Relaxed crystal structures

LiTlZnS2 (I-4m2), relaxed in r2SCANh:
{"group": "I-4m2", "cell": {"a": 3.951, "c": 13.279}, "sites": [["Li", "2a", 0, 0, 0], ["Tl", "2c", 0, 0.5, 0.25], ["Zn", "2b", 0, 0, 0.5], ["S", "4f", 0, 0.5, 0.6002]]}

Li16Tl15Zn16AuS32 (P1), relaxed in r2SCANh:
{"group": "P1", "cell": {"a": 13.376, "b": 11.245, "c": 11.234, "alpha": 90.42, "beta": 88.29, "gamma": 88.05}, "sites": [["Li", "1a", 0, 0, 0], ["Li", "1a", 0.4984, 0.018, 0.2681], ["Li", "1a", -0.0146, 0.0001, 0.4995], ["Li", "1a", 0.4916, 0.0249, 0.7696], ["Li", "1a", 0, 0.2469, 0.748], ["Li", "1a", 0.5069, 0.2692, 0.0201], ["Li", "1a", -0.0017, 0.2503, 0.2496], ["Li", "1a", 0.4899, 0.2728, 0.5199], ["Li", "1a", -0.0025, 0.503, 0.4988], ["Li", "1a", 0.5082, 0.5206, 0.7681], ["Li", "1a", 0.0142, 0.4979, 0.0002], ["Li", "1a", 0.5081, 0.5222, 0.2639], ["Li", "1a", -0.0015, 0.7526, 0.2492], ["Li", "1a", 0.4974, 0.7684, 0.517], ["Li", "1a", -0.0039, 0.7499, 0.7519], ["Li", "1a", 0.5059, 0.7718, 0.0145], ["Au", "1a", 0.2421, 0.2443, 0.7601], ["Tl", "1a", 0.7504, 0.1181, 0.1437], ["Tl", "1a", 0.2356, 0.1067, 0.3736], ["Tl", "1a", 0.7428, 0.1559, 0.6186], ["Tl", "1a", 0.246, 0.4239, 0.5713], ["Tl", "1a", 0.7584, 0.3733, 0.9032], ["Tl", "1a", 0.2536, 0.3523, 0.1169], ["Tl", "1a", 0.7523, 0.4038, 0.3635], ["Tl", "1a", 0.2495, 0.6564, 0.3455], ["Tl", "1a", 0.7538, 0.6145, 0.6506], ["Tl", "1a", 0.2593, 0.6137, 0.8742], ["Tl", "1a", 0.7548, 0.6585, 0.122], ["Tl", "1a", 0.2441, 0.8934, 0.0902], ["Tl", "1a", 0.7448, 0.874, 0.4052], ["Tl", "1a", 0.2508, 0.8919, 0.6584], ["Tl", "1a", 0.7456, 0.9037, 0.8662], ["Zn", "1a", -0.0041, 0.0001, 0.7495], ["Zn", "1a", 0.5005, 0.0201, 0.015], ["Zn", "1a", -0.005, 0.0006, 0.2507], ["Zn", "1a", 0.4916, 0.0146, 0.514], ["Zn", "1a", -0.0045, 0.2509, 0.4975], ["Zn", "1a", 0.5009, 0.2738, 0.7717], ["Zn", "1a", 0.008, 0.2434, 0.0001], ["Zn", "1a", 0.5047, 0.2682, 0.2671], ["Zn", "1a", 0.0042, 0.5028, 0.2483], ["Zn", "1a", 0.5048, 0.5199, 0.5148], ["Zn", "1a", 0.008, 0.4988, 0.7458], ["Zn", "1a", 0.5141, 0.5217, 0.0186], ["Zn", "1a", 0.0029, 0.7487, -0.0002], ["Zn", "1a", 0.5042, 0.7705, 0.2648], ["Zn", "1a", -0.0042, 0.7526, 0.5005], ["Zn", "1a", 0.5033, 0.7686, 0.7667], ["S", "1a", 0.0964, 0.8721, 0.871], ["S", "1a", 0.4036, 0.8955, 0.8941], ["S", "1a", 0.6021, 0.8944, 0.1389], ["S", "1a", 0.8997, 0.878, 0.125], ["S", "1a", 0.0923, 0.8758, 0.3739], ["S", "1a", 0.3978, 0.8938, 0.3927], ["S", "1a", 0.5924, 0.8985, 0.638], ["S", "1a", 0.8938, 0.8764, 0.6319], ["S", "1a", 0.0895, 0.1159, 0.6149], ["S", "1a", 0.3889, 0.1593, 0.6592], ["S", "1a", 0.6002, 0.1399, 0.8866], ["S", "1a", 0.9019, 0.1313, 0.8813], ["S", "1a", 0.0996, 0.1181, 0.1267], ["S", "1a", 0.4059, 0.1485, 0.1461], ["S", "1a", 0.5922, 0.1387, 0.399], ["S", "1a", 0.8937, 0.1326, 0.3747], ["S", "1a", 0.0965, 0.3711, 0.3725], ["S", "1a", 0.4079, 0.4035, 0.3869], ["S", "1a", 0.6001, 0.388, 0.637], ["S", "1a", 0.903, 0.381, 0.6317], ["S", "1a", 0.1132, 0.3592, 0.8656], ["S", "1a", 0.4122, 0.4053, 0.9038], ["S", "1a", 0.6094, 0.3882, 0.1417], ["S", "1a", 0.9102, 0.3798, 0.1213], ["S", "1a", 0.1036, 0.6252, 0.1237], ["S", "1a", 0.4106, 0.6495, 0.1413], ["S", "1a", 0.6034, 0.6446, 0.3899], ["S", "1a", 0.9004, 0.6293, 0.3753], ["S", "1a", 0.0971, 0.6286, 0.6206], ["S", "1a", 0.4058, 0.6453, 0.6472], ["S", "1a", 0.609, 0.6451, 0.8865], ["S", "1a", 0.9095, 0.6186, 0.8805]]}

Li16Tl15Zn16NiS32 (P1), relaxed in r2SCANh:
{"group": "P1", "cell": {"a": 13.249, "b": 11.238, "c": 11.215, "alpha": 90.65, "beta": 88.93, "gamma": 88.73}, "sites": [["Li", "1a", 0, 0, 0], ["Li", "1a", 0.4972, 0.0149, 0.2625], ["Li", "1a", -0.0068, 0.003, 0.4999], ["Li", "1a", 0.4823, 0.0221, 0.7622], ["Li", "1a", -0.0092, 0.249, 0.7465], ["Li", "1a", 0.5008, 0.2658, 0.012], ["Li", "1a", -0.0008, 0.2513, 0.2477], ["Li", "1a", 0.4844, 0.2691, 0.5128], ["Li", "1a", -0.0024, 0.5052, 0.4961], ["Li", "1a", 0.502, 0.5166, 0.7617], ["Li", "1a", 0.0147, 0.4954, -0.0062], ["Li", "1a", 0.504, 0.5188, 0.2575], ["Li", "1a", -0.0001, 0.7534, 0.2473], ["Li", "1a", 0.4962, 0.7674, 0.5104], ["Li", "1a", -0.0037, 0.75, 0.7501], ["Li", "1a", 0.5038, 0.7674, 0.0087], ["Ni", "1a", 0.2141, 0.2298, 0.725], ["Tl", "1a", 0.7501, 0.116, 0.1447], ["Tl", "1a", 0.2416, 0.1155, 0.3689], ["Tl", "1a", 0.7383, 0.1567, 0.6123], ["Tl", "1a", 0.2476, 0.4196, 0.5814], ["Tl", "1a", 0.7538, 0.3697, 0.9012], ["Tl", "1a", 0.253, 0.3556, 0.1139], ["Tl", "1a", 0.7506, 0.4052, 0.3595], ["Tl", "1a", 0.2497, 0.6511, 0.3474], ["Tl", "1a", 0.7521, 0.6122, 0.6511], ["Tl", "1a", 0.2582, 0.621, 0.8784], ["Tl", "1a", 0.7535, 0.6583, 0.1152], ["Tl", "1a", 0.2456, 0.8969, 0.0942], ["Tl", "1a", 0.7438, 0.8721, 0.4042], ["Tl", "1a", 0.2485, 0.8793, 0.6472], ["Tl", "1a", 0.7424, 0.9079, 0.8573], ["Zn", "1a", -0.0005, 0.0016, 0.7523], ["Zn", "1a", 0.4979, 0.0163, 0.0084], ["Zn", "1a", -0.003, 0.0011, 0.2504], ["Zn", "1a", 0.4842, 0.0177, 0.512], ["Zn", "1a", -0.002, 0.256, 0.496], ["Zn", "1a", 0.4913, 0.2688, 0.7625], ["Zn", "1a", 0.0102, 0.2446, -0.0046], ["Zn", "1a", 0.5019, 0.2656, 0.2613], ["Zn", "1a", 0.0038, 0.5036, 0.2449], ["Zn", "1a", 0.5014, 0.5171, 0.508], ["Zn", "1a", 0.0087, 0.4974, 0.7447], ["Zn", "1a", 0.5084, 0.5167, 0.0112], ["Zn", "1a", 0.0014, 0.7492, -0.0024], ["Zn", "1a", 0.5019, 0.7679, 0.2587], ["Zn", "1a", -0.0027, 0.7536, 0.4986], ["Zn", "1a", 0.5021, 0.7661, 0.7606], ["S", "1a", 0.0978, 0.8728, 0.8717], ["S", "1a", 0.4, 0.8889, 0.888], ["S", "1a", 0.6004, 0.8926, 0.1336], ["S", "1a", 0.8996, 0.878, 0.1239], ["S", "1a", 0.0954, 0.8774, 0.3742], ["S", "1a", 0.3954, 0.8906, 0.3853], ["S", "1a", 0.5893, 0.8992, 0.6336], ["S", "1a", 0.8981, 0.8801, 0.6289], ["S", "1a", 0.0969, 0.1256, 0.6213], ["S", "1a", 0.3778, 0.1541, 0.6474], ["S", "1a", 0.594, 0.1387, 0.8788], ["S", "1a", 0.9006, 0.1288, 0.8795], ["S", "1a", 0.1006, 0.1202, 0.1259], ["S", "1a", 0.4023, 0.1435, 0.1392], ["S", "1a", 0.5897, 0.138, 0.3937], ["S", "1a", 0.8975, 0.1318, 0.376], ["S", "1a", 0.0985, 0.3752, 0.3714], ["S", "1a", 0.4022, 0.3992, 0.3797], ["S", "1a", 0.5944, 0.3852, 0.6323], ["S", "1a", 0.9006, 0.3821, 0.626], ["S", "1a", 0.1142, 0.3559, 0.856], ["S", "1a", 0.4034, 0.3993, 0.894], ["S", "1a", 0.605, 0.3862, 0.135], ["S", "1a", 0.9104, 0.378, 0.1176], ["S", "1a", 0.1034, 0.6261, 0.1205], ["S", "1a", 0.4066, 0.6448, 0.134], ["S", "1a", 0.601, 0.6423, 0.3845], ["S", "1a", 0.9005, 0.6297, 0.3718], ["S", "1a", 0.0981, 0.6289, 0.62], ["S", "1a", 0.4029, 0.643, 0.639], ["S", "1a", 0.6055, 0.6403, 0.8816], ["S", "1a", 0.9078, 0.618, 0.8764]]}

Li16Tl15MgZn16S32 (P1), relaxed in r2SCANh:
{"group": "P1", "cell": {"a": 13.329, "b": 11.23, "c": 11.228, "alpha": 89.3, "beta": 90.26, "gamma": 90.27}, "sites": [["Li", "1a", 0, 0, 0], ["Li", "1a", 0.4901, -0.0024, 0.2459], ["Li", "1a", -0.0085, -0.0034, 0.4997], ["Li", "1a", 0.4911, -0.0078, 0.7479], ["Li", "1a", -0.0007, 0.2438, 0.7536], ["Li", "1a", 0.5004, 0.2442, -0.0002], ["Li", "1a", -0.0021, 0.2498, 0.2524], ["Li", "1a", 0.4985, 0.2419, 0.5008], ["Li", "1a", -0.0103, 0.498, 0.507], ["Li", "1a", 0.4899, 0.4901, 0.753], ["Li", "1a", -0.0016, 0.4958, 0.0037], ["Li", "1a", 0.496, 0.4979, 0.2533], ["Li", "1a", -0.0105, 0.7505, 0.2516], ["Li", "1a", 0.4915, 0.7455, 0.5011], ["Li", "1a", -0.0089, 0.7459, 0.7533], ["Li", "1a", 0.4994, 0.7454, -0.0024], ["Mg", "1a", 0.2515, 0.2616, 1.0174], ["Tl", "1a", 0.7446, 0.139, 0.1461], ["Tl", "1a", 0.2419, 0.1079, 0.3684], ["Tl", "1a", 0.7426, 0.0993, 0.6074], ["Tl", "1a", 0.241, 0.3489, 0.616], ["Tl", "1a", 0.7435, 0.3529, 0.8544], ["Tl", "1a", 0.2449, 0.4456, 0.201], ["Tl", "1a", 0.7431, 0.3938, 0.3945], ["Tl", "1a", 0.2394, 0.6506, 0.4064], ["Tl", "1a", 0.7428, 0.6419, 0.6449], ["Tl", "1a", 0.2418, 0.6126, 0.8633], ["Tl", "1a", 0.7449, 0.5972, 0.1034], ["Tl", "1a", 0.2415, 0.8599, 0.1051], ["Tl", "1a", 0.7429, 0.8539, 0.3558], ["Tl", "1a", 0.2425, 0.8962, 0.6523], ["Tl", "1a", 0.7439, 0.8952, 0.8972], ["Zn", "1a", -0.0065, -0.003, 0.7523], ["Zn", "1a", 0.4871, -0.0045, -0.0043], ["Zn", "1a", -0.0063, -0.0017, 0.2501], ["Zn", "1a", 0.493, -0.0067, 0.4964], ["Zn", "1a", -0.0131, 0.2447, 0.5033], ["Zn", "1a", 0.4872, 0.2385, 0.749], ["Zn", "1a", -0.0101, 0.2478, 0.0029], ["Zn", "1a", 0.4903, 0.2485, 0.2508], ["Zn", "1a", -0.009, 0.5001, 0.2553], ["Zn", "1a", 0.4942, 0.4962, 0.5053], ["Zn", "1a", -0.0067, 0.4947, 0.7533], ["Zn", "1a", 0.4899, 0.4932, 0.0023], ["Zn", "1a", -0.0129, 0.7483, 0], ["Zn", "1a", 0.4949, 0.7477, 0.2496], ["Zn", "1a", -0.0081, 0.7488, 0.5039], ["Zn", "1a", 0.4933, 0.7428, 0.751], ["S", "1a", 0.0904, 0.8697, 0.877], ["S", "1a", 0.3933, 0.8654, 0.8737], ["S", "1a", 0.5907, 0.8765, 0.1229], ["S", "1a", 0.893, 0.8787, 0.1239], ["S", "1a", 0.0905, 0.8744, 0.376], ["S", "1a", 0.3945, 0.8707, 0.3714], ["S", "1a", 0.592, 0.8699, 0.6251], ["S", "1a", 0.8926, 0.8724, 0.6273], ["S", "1a", 0.0902, 0.1209, 0.6239], ["S", "1a", 0.393, 0.1164, 0.6195], ["S", "1a", 0.5898, 0.118, 0.8733], ["S", "1a", 0.8944, 0.1217, 0.8768], ["S", "1a", 0.0988, 0.1288, 0.1225], ["S", "1a", 0.3877, 0.1258, 0.1182], ["S", "1a", 0.5913, 0.1198, 0.3702], ["S", "1a", 0.8928, 0.1212, 0.3713], ["S", "1a", 0.0859, 0.373, 0.3854], ["S", "1a", 0.3986, 0.3687, 0.3811], ["S", "1a", 0.5902, 0.3671, 0.6312], ["S", "1a", 0.8927, 0.3689, 0.633], ["S", "1a", 0.0986, 0.3662, 0.8826], ["S", "1a", 0.3874, 0.3609, 0.8799], ["S", "1a", 0.5913, 0.3712, 0.1268], ["S", "1a", 0.8944, 0.3728, 0.1281], ["S", "1a", 0.0859, 0.6293, 0.1273], ["S", "1a", 0.3989, 0.6243, 0.1227], ["S", "1a", 0.5929, 0.6222, 0.3784], ["S", "1a", 0.892, 0.624, 0.3792], ["S", "1a", 0.0902, 0.6219, 0.6308], ["S", "1a", 0.3943, 0.6179, 0.6283], ["S", "1a", 0.5913, 0.6139, 0.8753], ["S", "1a", 0.8929, 0.6159, 0.8768]]}

Li16Tl15Zn16PtS32 (P1), relaxed in r2SCANh:
{"group": "P1", "cell": {"a": 13.266, "b": 11.257, "c": 11.226, "alpha": 90.62, "beta": 89.02, "gamma": 88.53}, "sites": [["Li", "1a", 0, 0, 0], ["Li", "1a", 0.4974, 0.0141, 0.2595], ["Li", "1a", -0.0067, 0.002, 0.4986], ["Li", "1a", 0.4837, 0.0216, 0.7599], ["Li", "1a", -0.0094, 0.2489, 0.7462], ["Li", "1a", 0.5012, 0.2655, 0.0096], ["Li", "1a", -0.0008, 0.2514, 0.2476], ["Li", "1a", 0.4851, 0.2685, 0.51], ["Li", "1a", -0.0015, 0.5054, 0.496], ["Li", "1a", 0.5025, 0.5166, 0.7595], ["Li", "1a", 0.0116, 0.4971, -0.0047], ["Li", "1a", 0.5057, 0.5181, 0.2545], ["Li", "1a", 0.0003, 0.7532, 0.2473], ["Li", "1a", 0.4973, 0.7667, 0.5079], ["Li", "1a", -0.0051, 0.7513, 0.7504], ["Li", "1a", 0.5041, 0.767, 0.0062], ["Pt", "1a", 0.2219, 0.2351, 0.7332], ["Tl", "1a", 0.7504, 0.1145, 0.1437], ["Tl", "1a", 0.2429, 0.119, 0.3681], ["Tl", "1a", 0.7398, 0.1548, 0.6092], ["Tl", "1a", 0.2506, 0.4286, 0.5783], ["Tl", "1a", 0.7523, 0.3679, 0.8985], ["Tl", "1a", 0.2528, 0.3539, 0.1086], ["Tl", "1a", 0.7518, 0.4058, 0.3576], ["Tl", "1a", 0.2508, 0.6501, 0.3459], ["Tl", "1a", 0.7512, 0.6119, 0.649], ["Tl", "1a", 0.2574, 0.6212, 0.875], ["Tl", "1a", 0.7536, 0.6566, 0.1121], ["Tl", "1a", 0.2466, 0.8982, 0.0923], ["Tl", "1a", 0.7453, 0.8699, 0.4003], ["Tl", "1a", 0.2496, 0.8846, 0.6497], ["Tl", "1a", 0.7434, 0.9077, 0.8566], ["Zn", "1a", -0.0004, 0.0016, 0.7521], ["Zn", "1a", 0.4985, 0.0162, 0.006], ["Zn", "1a", -0.0021, 0.0008, 0.2503], ["Zn", "1a", 0.4869, 0.0139, 0.5069], ["Zn", "1a", -0.0009, 0.2564, 0.4956], ["Zn", "1a", 0.4919, 0.2687, 0.7605], ["Zn", "1a", 0.0084, 0.2441, -0.0037], ["Zn", "1a", 0.5035, 0.2652, 0.2582], ["Zn", "1a", 0.0038, 0.5034, 0.2449], ["Zn", "1a", 0.5023, 0.5167, 0.5054], ["Zn", "1a", 0.0065, 0.4987, 0.7441], ["Zn", "1a", 0.5088, 0.5165, 0.0089], ["Zn", "1a", 0.0014, 0.7496, -0.0022], ["Zn", "1a", 0.5026, 0.7671, 0.256], ["Zn", "1a", -0.0027, 0.7542, 0.4985], ["Zn", "1a", 0.5031, 0.7662, 0.7584], ["S", "1a", 0.0976, 0.8726, 0.8719], ["S", "1a", 0.4008, 0.8893, 0.8854], ["S", "1a", 0.601, 0.8917, 0.131], ["S", "1a", 0.8997, 0.8785, 0.1242], ["S", "1a", 0.096, 0.8767, 0.3742], ["S", "1a", 0.3959, 0.8898, 0.382], ["S", "1a", 0.5907, 0.8985, 0.6313], ["S", "1a", 0.8978, 0.8818, 0.6282], ["S", "1a", 0.0977, 0.1248, 0.622], ["S", "1a", 0.3791, 0.1535, 0.645], ["S", "1a", 0.5947, 0.1381, 0.8767], ["S", "1a", 0.9003, 0.1289, 0.879], ["S", "1a", 0.1003, 0.12, 0.1258], ["S", "1a", 0.4031, 0.1436, 0.1367], ["S", "1a", 0.5906, 0.1363, 0.3915], ["S", "1a", 0.8985, 0.1321, 0.376], ["S", "1a", 0.0986, 0.3748, 0.3706], ["S", "1a", 0.4047, 0.3984, 0.3758], ["S", "1a", 0.5949, 0.3843, 0.6304], ["S", "1a", 0.9007, 0.3821, 0.6249], ["S", "1a", 0.1113, 0.3566, 0.8576], ["S", "1a", 0.4038, 0.3996, 0.8918], ["S", "1a", 0.6066, 0.3851, 0.1316], ["S", "1a", 0.9092, 0.3784, 0.1178], ["S", "1a", 0.103, 0.6254, 0.1201], ["S", "1a", 0.4072, 0.6446, 0.1316], ["S", "1a", 0.6021, 0.6415, 0.3819], ["S", "1a", 0.9006, 0.6302, 0.3716], ["S", "1a", 0.0964, 0.6301, 0.6216], ["S", "1a", 0.4047, 0.6442, 0.6367], ["S", "1a", 0.6062, 0.6396, 0.8796], ["S", "1a", 0.9066, 0.6195, 0.8765]]}

KLi16Tl15Zn16S32 (P1), relaxed in r2SCAN:
{"group": "P1", "cell": {"a": 13.29, "b": 11.173, "c": 11.174, "alpha": 89.95, "beta": 89.97, "gamma": 89.95}, "sites": [["Li", "1a", 0, 0, 0], ["Li", "1a", 0.4995, 0.001, 0.2503], ["Li", "1a", 0.0007, 0.0008, 0.5008], ["Li", "1a", 0.5001, 0.0011, 0.7509], ["Li", "1a", 0, 0.2507, 0.7508], ["Li", "1a", 0.5001, 0.2511, 0.0007], ["Li", "1a", 0.0006, 0.2499, 0.2498], ["Li", "1a", 0.4995, 0.2506, 0.5007], ["Li", "1a", -0.0001, 0.4999, 0.5], ["Li", "1a", 0.4995, 0.5007, 0.7505], ["Li", "1a", 0.0006, 0.5006, 0.0004], ["Li", "1a", 0.5003, 0.501, 0.2507], ["Li", "1a", -0.0001, 0.7507, 0.2507], ["Li", "1a", 0.5002, 0.7511, 0.5007], ["Li", "1a", 0.0006, 0.7502, 0.75], ["Li", "1a", 0.4995, 0.7509, 0.0003], ["K", "1a", 0.2499, 0.1267, 0.877], ["Tl", "1a", 0.7501, 0.1169, 0.1142], ["Tl", "1a", 0.25, 0.1218, 0.3676], ["Tl", "1a", 0.75, 0.1341, 0.6368], ["Tl", "1a", 0.25, 0.372, 0.6177], ["Tl", "1a", 0.7501, 0.3866, 0.8842], ["Tl", "1a", 0.2502, 0.3816, 0.1282], ["Tl", "1a", 0.7501, 0.3638, 0.367], ["Tl", "1a", 0.25, 0.6275, 0.3783], ["Tl", "1a", 0.75, 0.6169, 0.615], ["Tl", "1a", 0.25, 0.6212, 0.8685], ["Tl", "1a", 0.7501, 0.634, 0.1362], ["Tl", "1a", 0.2499, 0.8672, 0.1226], ["Tl", "1a", 0.75, 0.8872, 0.384], ["Tl", "1a", 0.2499, 0.8767, 0.6233], ["Tl", "1a", 0.75, 0.8643, 0.8669], ["Zn", "1a", -0.0002, 0.0004, 0.7505], ["Zn", "1a", 0.4997, 0.0002, 0.0003], ["Zn", "1a", 0.0003, 0.0005, 0.2496], ["Zn", "1a", 0.4992, 0.0017, 0.5016], ["Zn", "1a", 0.0004, 0.2498, 0.5007], ["Zn", "1a", 0.4998, 0.2515, 0.7511], ["Zn", "1a", 0, 0.2508, 0.0006], ["Zn", "1a", 0.4995, 0.2501, 0.2496], ["Zn", "1a", -0.0002, 0.5005, 0.2506], ["Zn", "1a", 0.4999, 0.5004, 0.5], ["Zn", "1a", 0.0003, 0.4998, 0.7503], ["Zn", "1a", 0.4995, 0.501, 0.0007], ["Zn", "1a", 0.0003, 0.7506, -0.0001], ["Zn", "1a", 0.4999, 0.7513, 0.2512], ["Zn", "1a", -0.0003, 0.7506, 0.5004], ["Zn", "1a", 0.4992, 0.751, 0.7503], ["S", "1a", 0.1007, 0.8755, 0.875], ["S", "1a", 0.399, 0.8762, 0.8754], ["S", "1a", 0.6001, 0.8756, 0.1256], ["S", "1a", 0.8997, 0.8753, 0.1253], ["S", "1a", 0.1005, 0.8753, 0.3753], ["S", "1a", 0.3992, 0.8763, 0.3761], ["S", "1a", 0.6, 0.876, 0.6256], ["S", "1a", 0.8996, 0.8756, 0.6255], ["S", "1a", 0.1007, 0.1253, 0.6262], ["S", "1a", 0.399, 0.1265, 0.6268], ["S", "1a", 0.6003, 0.1259, 0.8758], ["S", "1a", 0.8995, 0.1257, 0.8757], ["S", "1a", 0.1007, 0.125, 0.1245], ["S", "1a", 0.3992, 0.1257, 0.1248], ["S", "1a", 0.5997, 0.1257, 0.3756], ["S", "1a", 0.9001, 0.1253, 0.3753], ["S", "1a", 0.1005, 0.3751, 0.3751], ["S", "1a", 0.3993, 0.3757, 0.3751], ["S", "1a", 0.6001, 0.3758, 0.6254], ["S", "1a", 0.8998, 0.3753, 0.6253], ["S", "1a", 0.1007, 0.375, 0.8754], ["S", "1a", 0.3991, 0.3761, 0.876], ["S", "1a", 0.6001, 0.376, 0.1256], ["S", "1a", 0.8997, 0.3758, 0.1256], ["S", "1a", 0.1005, 0.6255, 0.1257], ["S", "1a", 0.3994, 0.6263, 0.1263], ["S", "1a", 0.6002, 0.6259, 0.3757], ["S", "1a", 0.8995, 0.6256, 0.3756], ["S", "1a", 0.1005, 0.625, 0.6247], ["S", "1a", 0.3992, 0.6257, 0.625], ["S", "1a", 0.5997, 0.6259, 0.8754], ["S", "1a", 0.9001, 0.6254, 0.8752]]}

Li16Tl15Zn16CrS32 (P1), relaxed in r2SCAN:
{"group": "P1", "cell": {"a": 13.304, "b": 11.217, "c": 11.2, "alpha": 89.49, "beta": 89.25, "gamma": 91.12}, "sites": [["Li", "1a", 0, 0, 0], ["Li", "1a", 0.4981, -0.0146, 0.2581], ["Li", "1a", -0.0078, -0.0051, 0.4997], ["Li", "1a", 0.4908, -0.0157, 0.7581], ["Li", "1a", -0.0096, 0.2454, 0.7499], ["Li", "1a", 0.4979, 0.2335, 0.0096], ["Li", "1a", -0.001, 0.2486, 0.2498], ["Li", "1a", 0.4923, 0.235, 0.5093], ["Li", "1a", -0.0128, 0.4981, 0.5043], ["Li", "1a", 0.4807, 0.4807, 0.7615], ["Li", "1a", -0.0111, 0.4964, 0.0005], ["Li", "1a", 0.4927, 0.4879, 0.2608], ["Li", "1a", -0.0075, 0.7468, 0.2519], ["Li", "1a", 0.4912, 0.7368, 0.51], ["Li", "1a", -0.012, 0.7471, 0.7533], ["Li", "1a", 0.4944, 0.734, 0.0075], ["Cr", "1a", 0.2615, 0.2115, 1.0175], ["Tl", "1a", 0.7477, 0.1324, 0.1442], ["Tl", "1a", 0.2469, 0.0991, 0.3851], ["Tl", "1a", 0.7411, 0.101, 0.619], ["Tl", "1a", 0.2383, 0.3386, 0.6425], ["Tl", "1a", 0.7385, 0.3543, 0.8631], ["Tl", "1a", 0.2399, 0.4098, 0.1798], ["Tl", "1a", 0.74, 0.3817, 0.3972], ["Tl", "1a", 0.2408, 0.6351, 0.4137], ["Tl", "1a", 0.7379, 0.6341, 0.642], ["Tl", "1a", 0.2344, 0.6023, 0.876], ["Tl", "1a", 0.7395, 0.5991, 0.1138], ["Tl", "1a", 0.2428, 0.8578, 0.1146], ["Tl", "1a", 0.745, 0.855, 0.3625], ["Tl", "1a", 0.2432, 0.8839, 0.6649], ["Tl", "1a", 0.7455, 0.8824, 0.8957], ["Zn", "1a", -0.0081, -0.0037, 0.753], ["Zn", "1a", 0.4931, -0.0158, 0.0065], ["Zn", "1a", -0.0003, -0.0041, 0.2504], ["Zn", "1a", 0.4933, -0.015, 0.5076], ["Zn", "1a", -0.0121, 0.2448, 0.5008], ["Zn", "1a", 0.4848, 0.2301, 0.7599], ["Zn", "1a", -0.0068, 0.2484, -0.0006], ["Zn", "1a", 0.4928, 0.2382, 0.261], ["Zn", "1a", -0.0127, 0.4972, 0.2538], ["Zn", "1a", 0.4882, 0.4867, 0.5115], ["Zn", "1a", -0.0158, 0.4958, 0.7512], ["Zn", "1a", 0.4846, 0.4826, 0.0114], ["Zn", "1a", -0.0118, 0.746, 0.0012], ["Zn", "1a", 0.4932, 0.7368, 0.2592], ["Zn", "1a", -0.0108, 0.7476, 0.5034], ["Zn", "1a", 0.4898, 0.7338, 0.7597], ["S", "1a", 0.0902, 0.8704, 0.8757], ["S", "1a", 0.3927, 0.8571, 0.8857], ["S", "1a", 0.5941, 0.8616, 0.1302], ["S", "1a", 0.8961, 0.8752, 0.1279], ["S", "1a", 0.0935, 0.8712, 0.3762], ["S", "1a", 0.3943, 0.8608, 0.3833], ["S", "1a", 0.5915, 0.8617, 0.6338], ["S", "1a", 0.8899, 0.8715, 0.6282], ["S", "1a", 0.0888, 0.1227, 0.623], ["S", "1a", 0.3906, 0.1056, 0.6318], ["S", "1a", 0.5913, 0.1123, 0.8793], ["S", "1a", 0.8927, 0.1188, 0.8797], ["S", "1a", 0.1013, 0.1304, 0.1181], ["S", "1a", 0.3957, 0.1067, 0.1358], ["S", "1a", 0.5937, 0.1145, 0.3826], ["S", "1a", 0.896, 0.1175, 0.3705], ["S", "1a", 0.0872, 0.3773, 0.3806], ["S", "1a", 0.3922, 0.3585, 0.3857], ["S", "1a", 0.5847, 0.3621, 0.6377], ["S", "1a", 0.8862, 0.3666, 0.6268], ["S", "1a", 0.0879, 0.3765, 0.8707], ["S", "1a", 0.381, 0.3464, 0.8934], ["S", "1a", 0.5902, 0.3648, 0.1318], ["S", "1a", 0.8919, 0.3674, 0.1285], ["S", "1a", 0.0875, 0.6228, 0.1245], ["S", "1a", 0.3922, 0.6124, 0.1361], ["S", "1a", 0.5909, 0.6129, 0.3853], ["S", "1a", 0.8887, 0.622, 0.3784], ["S", "1a", 0.086, 0.6241, 0.6282], ["S", "1a", 0.3884, 0.6096, 0.636], ["S", "1a", 0.5857, 0.6043, 0.8816], ["S", "1a", 0.8859, 0.6201, 0.8791]]}
